Relaxed structures from a DFT study of Ni on Si's site at the 30° Shockley partial in Si (Fd-3m)

They can include metastable forms and reference structures, such as a clean host or a free molecule. Learned potentials proposed many of the starting structures, and made any amorphous part.

The defect in the perfect supercell (NiSi575, charge -2, net moment 2 μB), relaxed in r2SCAN:
576
Lattice="20.0042 -18.8602 0 20.0042 18.8602 0 0 0 15.3993" pbc="T T T"
Si 20.003 -16.509 -0.001
Si 22.224 -15.721 0.001
Si 15.557 -13.37 -0.001
Si 22.226 -13.363 0.003
Si 17.779 -12.58 0.001
Si 24.447 -12.575 0.004
Si 11.114 -10.223 -0.001
Si 17.78 -10.221 0.002
Si 24.449 -10.218 0.007
Si 13.335 -9.435 0
Si 20.002 -9.434 0.004
Si 26.668 -9.429 0.005
Si 13.336 -7.076 0.001
Si 20.002 -7.076 0.004
Si 26.633 -7.073 0.032
Si 8.891 -6.289 -0.001
Si 15.558 -6.289 0.002
Si 22.223 -6.291 0.007
Si 28.839 -6.302 0.023
Si 8.892 -3.93 0
Si 15.559 -3.93 0.002
Si 22.227 -3.933 0.005
Si 28.902 -3.946 0.011
Si 11.114 -3.142 0.001
Si 17.781 -3.144 0.003
Si 24.452 -3.15 0.005
Si 4.447 -0.787 -0.001
Si 11.114 -0.784 0.001
Si 17.781 -0.786 0.002
Si 24.452 -0.792 0.004
Si 6.669 0.002 0.001
Si 13.336 0.005 0.002
Si 20.005 -0.001 0.003
Si 26.676 -0.009 0.002
Si 26.673 2.348 0
Si 6.67 2.36 0.002
Si 13.335 2.364 0.001
Si 20.003 2.357 0
Si 22.227 3.141 0
Si 28.898 3.131 -0.001
Si 8.892 3.152 0.002
Si 15.558 3.152 0
Si 8.894 5.51 0.002
Si 28.896 5.49 -0.002
Si 11.114 6.31 0.001
Si 24.45 6.283 -0.002
Si 31.118 6.278 -0.001
Si 18.889 -15.724 1.924
Si 18.891 -13.366 1.926
Si 25.563 -13.358 1.928
Si 14.446 -12.581 1.924
Si 21.113 -12.578 1.928
Si 14.446 -10.223 1.925
Si 21.113 -10.22 1.93
Si 27.787 -10.21 1.929
Si 16.668 -9.434 1.927
Si 23.334 -9.433 1.932
Si 30.009 -9.42 1.923
Si 10.004 -7.077 1.923
Si 16.668 -7.076 1.928
Si 23.317 -7.074 1.944
Si 30.004 -7.062 1.926
Si 12.225 -6.289 1.925
Si 18.89 -6.29 1.93
Si 25.531 -6.292 1.949
Si 32.243 -6.309 1.855
Si 32.215 -3.951 1.907
Si 5.558 -3.931 1.923
Si 12.225 -3.93 1.926
Si 18.892 -3.932 1.929
Si 25.561 -3.934 1.934
Si 27.787 -3.152 1.926
Si 34.441 -3.164 1.906
Si 7.78 -3.144 1.925
Si 14.447 -3.142 1.927
Si 21.116 -3.147 1.93
Si 1.11 -0.791 1.922
Si 7.781 -0.785 1.925
Si 14.447 -0.784 1.926
Si 21.116 -0.789 1.928
Si 27.785 -0.795 1.929
Si 34.447 -0.806 1.917
Si 3.332 -0.003 1.924
Si 10.003 0.004 1.926
Si 16.67 0.003 1.926
Si 23.34 -0.005 1.928
Si 30.012 -0.018 1.917
Si 36.668 -0.012 1.919
Si 30.006 2.341 1.924
Si 36.672 2.346 1.923
Si 3.335 2.355 1.926
Si 10.004 2.362 1.927
Si 16.668 2.361 1.924
Si 23.339 2.353 1.925
Si 5.557 3.145 1.927
Si 18.892 3.145 1.925
Si 25.563 3.137 1.925
Si 32.228 3.13 1.921
Si 12.225 3.153 1.926
Si 12.223 5.512 1.923
Si 18.89 5.503 1.921
Si 25.561 5.495 1.923
Si 32.228 5.489 1.923
Si 7.781 6.293 1.928
Si 14.444 6.305 1.919
Si 21.115 6.286 1.923
Si 27.785 6.279 1.923
Si 21.113 8.644 1.919
Si 27.785 8.638 1.923
Si 14.431 8.665 1.899
Si 16.66 9.437 1.915
Si 23.337 9.427 1.921
Si 30.007 9.425 1.924
Si 16.649 11.794 1.89
Si 23.339 11.786 1.92
Si 18.879 12.568 1.914
Si 25.562 12.571 1.922
Si 18.887 14.926 1.915
Si 21.11 15.711 1.921
Si 20.003 -16.508 3.849
Si 15.557 -13.368 3.85
Si 11.113 -10.223 3.849
Si 13.335 -9.435 3.85
Si 8.894 -6.289 3.848
Si 8.892 -3.93 3.849
Si 35.554 -3.936 3.836
Si 31.124 -3.159 3.841
Si 4.445 -3.146 3.848
Si 4.446 -0.787 3.849
Si 31.116 -0.801 3.848
Si 37.782 -0.794 3.845
Si 33.339 -0.014 3.844
Si 33.339 2.344 3.847
Si 20.004 2.356 3.85
Si 22.228 3.14 3.85
Si 28.897 3.133 3.849
Si 35.56 3.134 3.848
Si 15.558 3.15 3.849
Si 15.554 5.509 3.843
Si 22.227 5.498 3.847
Si 28.895 5.492 3.849
Si 17.779 6.291 3.846
Si 24.451 6.282 3.848
Si 31.118 6.279 3.848
Si 17.774 8.649 3.839
Si 24.451 8.64 3.846
Si 11.112 8.653 3.85
Si 13.337 9.438 3.839
Si 20 9.43 3.843
Si 26.674 9.426 3.847
Si 13.32 11.795 3.815
Si 20 11.788 3.837
Si 26.677 11.784 3.845
Si 15.55 12.565 3.829
Si 22.225 12.57 3.844
Si 22.226 14.928 3.845
Si 17.775 15.708 3.842
Si 20.001 18.854 3.847
Si 22.225 -15.72 3.851
Si 22.228 -13.362 3.852
Si 17.779 -12.579 3.851
Si 24.45 -12.573 3.854
Si 17.78 -10.221 3.852
Si 24.451 -10.215 3.856
Si 20.001 -9.434 3.855
Si 26.674 -9.429 3.856
Si 13.334 -7.076 3.85
Si 19.994 -7.075 3.86
Si 26.672 -7.071 3.86
Si 15.556 -6.288 3.852
Si 22.214 -6.29 3.866
Si 28.901 -6.294 3.86
Si 15.558 -3.93 3.852
Si 22.226 -3.932 3.857
Si 28.896 -3.935 3.855
Si 11.114 -3.142 3.851
Si 17.781 -3.144 3.853
Si 24.451 -3.148 3.858
Si 11.115 -0.784 3.851
Si 17.781 -0.787 3.851
Si 24.451 -0.79 3.855
Si 6.668 0.001 3.85
Si 13.337 0.005 3.851
Si 20.005 -0.001 3.852
Si 26.676 -0.008 3.854
Si 26.673 2.35 3.851
Si 6.67 2.359 3.852
Si 13.335 2.363 3.851
Si 8.892 3.148 3.852
Si 8.893 5.506 3.853
Si 11.115 6.296 3.852
Si 18.891 -15.722 5.774
Si 18.893 -13.364 5.776
Si 25.564 -13.357 5.779
Si 14.446 -12.58 5.775
Si 21.115 -12.576 5.778
Si 14.446 -10.222 5.775
Si 21.117 -10.218 5.779
Si 27.788 -10.211 5.782
Si 16.668 -9.434 5.777
Si 23.34 -9.432 5.782
Si 10.003 -7.077 5.774
Si 16.663 -7.075 5.779
Si 23.341 -7.073 5.785
Si 30.009 -7.068 5.791
Si 12.224 -6.289 5.776
Si 18.883 -6.289 5.782
Si 25.568 -6.291 5.79
Si 32.238 -6.296 5.763
Si 5.559 -3.931 5.772
Si 12.225 -3.93 5.776
Si 18.892 -3.93 5.779
Si 25.565 -3.933 5.783
Si 32.226 -3.938 5.774
Si 27.791 -3.153 5.784
Si 34.451 -3.155 5.769
Si 7.781 -3.143 5.774
Si 14.447 -3.142 5.777
Si 21.116 -3.145 5.781
Si 1.111 -0.79 5.772
Si 7.782 -0.785 5.775
Si 14.447 -0.783 5.777
Si 21.116 -0.787 5.778
Si 27.786 -0.795 5.78
Si 34.449 -0.797 5.771
Si 3.333 -0.002 5.774
Si 10.004 0.004 5.776
Si 16.671 0.001 5.775
Si 23.34 -0.004 5.779
Si 30.011 -0.013 5.776
Si 36.672 -0.009 5.771
Si 30.006 2.346 5.775
Si 36.673 2.349 5.773
Si 3.335 2.356 5.776
Si 10.004 2.362 5.778
Si 16.669 2.359 5.773
Si 23.339 2.354 5.776
Si 5.558 3.145 5.777
Si 18.893 3.144 5.774
Si 25.563 3.137 5.776
Si 32.229 3.133 5.773
Si 12.226 3.151 5.777
Si 12.224 5.509 5.778
Si 18.891 5.501 5.77
Si 25.561 5.495 5.774
Si 32.228 5.491 5.774
Si 7.782 6.291 5.78
Si 14.448 6.294 5.772
Si 21.115 6.285 5.771
Si 27.785 6.28 5.774
Si 21.115 8.643 5.767
Si 27.784 8.639 5.773
Si 14.442 8.653 5.769
Si 10.008 9.434 5.783
Si 16.668 9.432 5.768
Si 23.339 9.427 5.769
Si 30.007 9.425 5.774
Si 16.663 11.79 5.758
Si 23.348 11.785 5.763
Si 18.891 12.569 5.764
Si 25.568 12.571 5.769
Si 18.89 14.927 5.767
Si 21.114 15.713 5.77
Si 20.004 -16.507 7.699
Si 22.227 -15.718 7.701
Si 15.558 -13.367 7.7
Si 22.23 -13.36 7.702
Si 17.78 -12.578 7.701
Si 24.452 -12.572 7.705
Si 11.113 -10.223 7.699
Si 17.781 -10.22 7.702
Si 24.456 -10.214 7.707
Si 13.335 -9.435 7.7
Si 20.003 -9.433 7.704
Si 26.68 -9.427 7.712
Si 13.334 -7.076 7.702
Si 20.001 -7.075 7.703
Si 26.685 -7.069 7.717
Si 8.892 -6.289 7.699
Si 15.555 -6.288 7.703
Si 22.223 -6.29 7.706
Si 28.917 -6.294 7.737
Si 8.892 -3.93 7.699
Si 15.558 -3.93 7.702
Si 22.229 -3.932 7.705
Si 28.901 -3.936 7.713
Si 35.56 -3.936 7.698
Si 31.129 -3.16 7.713
Si 4.447 -3.144 7.697
Si 11.114 -3.142 7.701
Si 17.781 -3.143 7.704
Si 24.455 -3.15 7.709
Si 4.448 -0.786 7.699
Si 11.115 -0.784 7.702
Si 17.781 -0.785 7.702
Si 24.452 -0.791 7.704
Si 31.118 -0.801 7.703
Si 37.785 -0.793 7.697
Si 6.67 0.002 7.7
Si 13.336 0.006 7.702
Si 20.004 0 7.703
Si 26.677 -0.009 7.706
Si 33.341 -0.012 7.7
Si 26.674 2.349 7.702
Si 33.339 2.346 7.699
Si 6.671 2.36 7.702
Si 13.335 2.365 7.704
Si 20.003 2.358 7.7
Si 8.893 3.15 7.703
Si 15.56 3.147 7.698
Si 22.227 3.141 7.7
Si 28.897 3.133 7.701
Si 35.561 3.135 7.699
Si 8.895 5.508 7.706
Si 15.558 5.503 7.697
Si 22.226 5.499 7.697
Si 28.895 5.492 7.699
Si 11.117 6.298 7.706
Si 17.782 6.288 7.695
Si 24.45 6.283 7.698
Si 31.117 6.279 7.7
Si 17.781 8.645 7.693
Si 24.45 8.641 7.696
Si 11.117 8.656 7.713
Si 13.343 9.438 7.702
Si 20.006 9.429 7.692
Si 26.673 9.426 7.697
Si 13.33 11.796 7.703
Si 20.024 11.787 7.679
Si 26.675 11.785 7.697
Si 15.562 12.566 7.69
Si 22.241 12.571 7.686
Si 22.23 14.929 7.694
Si 17.78 15.709 7.695
Si 20.003 18.855 7.698
Si 18.891 -15.722 9.624
Si 18.893 -13.364 9.626
Si 25.567 -13.355 9.63
Si 14.446 -12.581 9.625
Si 21.115 -12.576 9.627
Si 14.447 -10.222 9.625
Si 21.117 -10.218 9.628
Si 27.796 -10.205 9.638
Si 16.669 -9.434 9.627
Si 23.34 -9.431 9.631
Si 10.002 -7.076 9.624
Si 16.668 -7.076 9.627
Si 23.337 -7.073 9.629
Si 12.224 -6.288 9.626
Si 18.891 -6.289 9.628
Si 25.56 -6.293 9.638
Si 5.559 -3.93 9.623
Si 12.225 -3.93 9.626
Si 18.893 -3.931 9.628
Si 25.569 -3.935 9.633
Si 32.228 -3.949 9.644
Si 27.797 -3.158 9.645
Si 34.452 -3.159 9.629
Si 7.781 -3.143 9.624
Si 14.447 -3.142 9.627
Si 21.116 -3.146 9.63
Si 1.113 -0.788 9.623
Si 7.782 -0.784 9.626
Si 14.447 -0.783 9.627
Si 21.116 -0.788 9.627
Si 27.788 -0.8 9.631
Si 34.45 -0.801 9.625
Si 3.335 0 9.624
Si 10.004 0.005 9.627
Si 16.67 0.003 9.627
Si 23.34 -0.004 9.628
Si 30.014 -0.019 9.634
Si 36.671 -0.01 9.623
Si 30.007 2.341 9.626
Si 36.673 2.348 9.624
Si 3.337 2.358 9.626
Si 10.005 2.363 9.629
Si 16.669 2.361 9.626
Si 23.339 2.354 9.625
Si 5.559 3.147 9.627
Si 18.893 3.145 9.625
Si 25.563 3.138 9.626
Si 32.229 3.131 9.626
Si 12.225 3.157 9.63
Si 12.225 5.517 9.636
Si 18.891 5.503 9.623
Si 25.561 5.495 9.623
Si 32.228 5.49 9.624
Si 7.785 6.297 9.632
Si 14.451 6.297 9.62
Si 21.115 6.286 9.622
Si 27.784 6.28 9.624
Si 21.115 8.644 9.62
Si 27.784 8.639 9.623
Si 14.444 8.654 9.634
Si 10.015 9.446 9.645
Si 16.672 9.433 9.616
Si 23.339 9.428 9.621
Si 30.006 9.426 9.624
Si 16.71 11.789 9.597
Si 23.341 11.786 9.619
Si 18.922 12.57 9.6
Si 25.563 12.572 9.622
Si 18.896 14.928 9.62
Si 21.117 15.715 9.62
Si 30.034 -7.057 9.675
Si 32.277 -6.305 9.67
Si 20.004 -16.507 11.549
Si 15.557 -13.37 11.549
Si 11.113 -10.223 11.549
Si 8.891 -6.288 11.549
Si 8.892 -3.93 11.549
Si 4.446 -3.144 11.547
Si 4.448 -0.786 11.549
Si 37.786 -0.793 11.548
Si 33.339 2.338 11.549
Si 35.56 3.132 11.549
Si 15.555 5.51 11.55
Si 22.226 5.499 11.548
Si 28.895 5.491 11.549
Si 17.78 6.292 11.547
Si 24.45 6.283 11.548
Si 31.118 6.279 11.549
Si 17.778 8.65 11.546
Si 24.45 8.641 11.546
Si 20.003 9.43 11.544
Si 26.673 9.426 11.548
Si 13.354 9.498 11.547
Si 20.007 11.788 11.543
Si 26.674 11.785 11.547
Si 15.601 12.561 11.505
Si 22.229 12.571 11.545
Si 22.228 14.929 11.546
Si 17.777 15.711 11.544
Si 20.003 18.856 11.548
Si 22.226 -15.718 11.551
Si 22.229 -13.361 11.552
Si 17.779 -12.579 11.551
Si 24.45 -12.572 11.554
Si 17.781 -10.221 11.551
Si 24.456 -10.214 11.556
Si 13.335 -9.435 11.55
Si 20.003 -9.434 11.553
Si 26.676 -9.424 11.563
Si 13.336 -7.076 11.55
Si 20.003 -7.075 11.553
Si 26.684 -7.067 11.558
Si 15.557 -6.289 11.552
Si 22.225 -6.29 11.555
Si 28.914 -6.307 11.618
Si 28.915 -3.95 11.564
Si 15.559 -3.93 11.552
Si 22.229 -3.932 11.554
Si 35.566 -3.944 11.554
Si 31.15 -3.193 11.602
Si 11.114 -3.142 11.551
Si 17.781 -3.144 11.553
Si 24.454 -3.15 11.557
Si 11.115 -0.784 11.551
Si 17.781 -0.786 11.552
Si 24.452 -0.792 11.553
Si 31.121 -0.828 11.556
Si 6.67 0.004 11.55
Si 13.336 0.006 11.552
Si 20.005 -0.001 11.552
Si 26.677 -0.009 11.555
Si 33.337 -0.021 11.553
Si 26.673 2.348 11.55
Si 6.673 2.363 11.552
Si 13.336 2.364 11.553
Si 20.003 2.357 11.55
Si 22.227 3.141 11.55
Si 28.898 3.132 11.55
Si 8.895 3.156 11.553
Si 15.559 3.152 11.551
Si 8.901 5.516 11.558
Si 11.12 6.327 11.559
Si 11.13 8.691 11.581
Si 13.39 11.86 11.633
Ni 32.163 -6.377 13.366
Si 18.889 -15.723 13.474
Si 18.893 -13.365 13.475
Si 25.561 -13.362 13.478
Si 14.446 -12.581 13.474
Si 21.114 -12.576 13.477
Si 14.447 -10.223 13.475
Si 21.117 -10.218 13.478
Si 27.795 -10.211 13.484
Si 16.669 -9.435 13.476
Si 23.339 -9.431 13.48
Si 29.994 -9.367 13.492
Si 10.003 -7.076 13.474
Si 16.669 -7.076 13.477
Si 23.338 -7.073 13.48
Si 12.225 -6.289 13.475
Si 18.89 -6.29 13.478
Si 25.559 -6.293 13.483
Si 32.236 -4.153 13.479
Si 5.558 -3.93 13.473
Si 12.225 -3.93 13.475
Si 18.893 -3.931 13.478
Si 25.567 -3.935 13.482
Si 27.793 -3.158 13.483
Si 34.399 -3.189 13.465
Si 7.78 -3.143 13.474
Si 14.447 -3.142 13.476
Si 21.116 -3.147 13.479
Si 1.11 -0.791 13.473
Si 7.781 -0.784 13.475
Si 14.447 -0.784 13.476
Si 21.116 -0.788 13.477
Si 27.788 -0.801 13.478
Si 34.448 -0.827 13.47
Si 3.332 -0.003 13.474
Si 10.003 0.005 13.476
Si 16.67 0.003 13.476
Si 23.34 -0.005 13.477
Si 30.014 -0.021 13.475
Si 36.663 -0.015 13.471
Si 30.008 2.338 13.474
Si 36.673 2.343 13.473
Si 3.334 2.353 13.475
Si 10.005 2.364 13.477
Si 16.669 2.361 13.475
Si 23.339 2.353 13.475
Si 5.554 3.143 13.476
Si 18.893 3.145 13.475
Si 25.563 3.137 13.475
Si 32.228 3.13 13.473
Si 12.225 3.157 13.476
Si 12.226 5.516 13.477
Si 18.89 5.503 13.472
Si 25.561 5.495 13.473
Si 32.228 5.489 13.473
Si 7.775 6.293 13.479
Si 14.446 6.31 13.473
Si 21.114 6.286 13.472
Si 27.785 6.28 13.473
Si 21.114 8.644 13.47
Si 27.784 8.638 13.473
Si 14.433 8.668 13.471
Si 16.663 9.44 13.468
Si 23.338 9.428 13.471
Si 30.006 9.425 13.474
Si 16.664 11.798 13.464
Si 23.34 11.786 13.471
Si 18.889 12.568 13.468
Si 25.562 12.571 13.472
Si 18.89 14.926 13.47
Si 21.112 15.712 13.47
Si 30.048 -7.007 13.568
Si 13.233 11.867 15.217
Si 31.141 -3.193 15.349
Si 35.552 -3.95 15.376
Si 4.445 -3.145 15.398
Si 31.118 -0.829 15.395
Si 37.782 -0.798 15.394
Si 33.335 -0.023 15.389
Si 33.338 2.336 15.396
Si 35.559 3.131 15.397
Si 15.554 5.51 15.395
Si 22.226 5.499 15.397
Si 17.779 6.292 15.396
Si 17.775 8.65 15.391
Si 24.449 8.641 15.396
Si 11.117 8.668 15.39
Si 20 9.43 15.394
Si 26.673 9.426 15.397
Si 13.326 9.502 15.381
Si 20.003 11.788 15.392
Si 26.673 11.784 15.397
Si 15.495 12.553 15.373
Si 22.226 12.571 15.395
Si 22.226 14.929 15.395
Si 17.767 15.705 15.392
Si 19.998 18.853 15.397
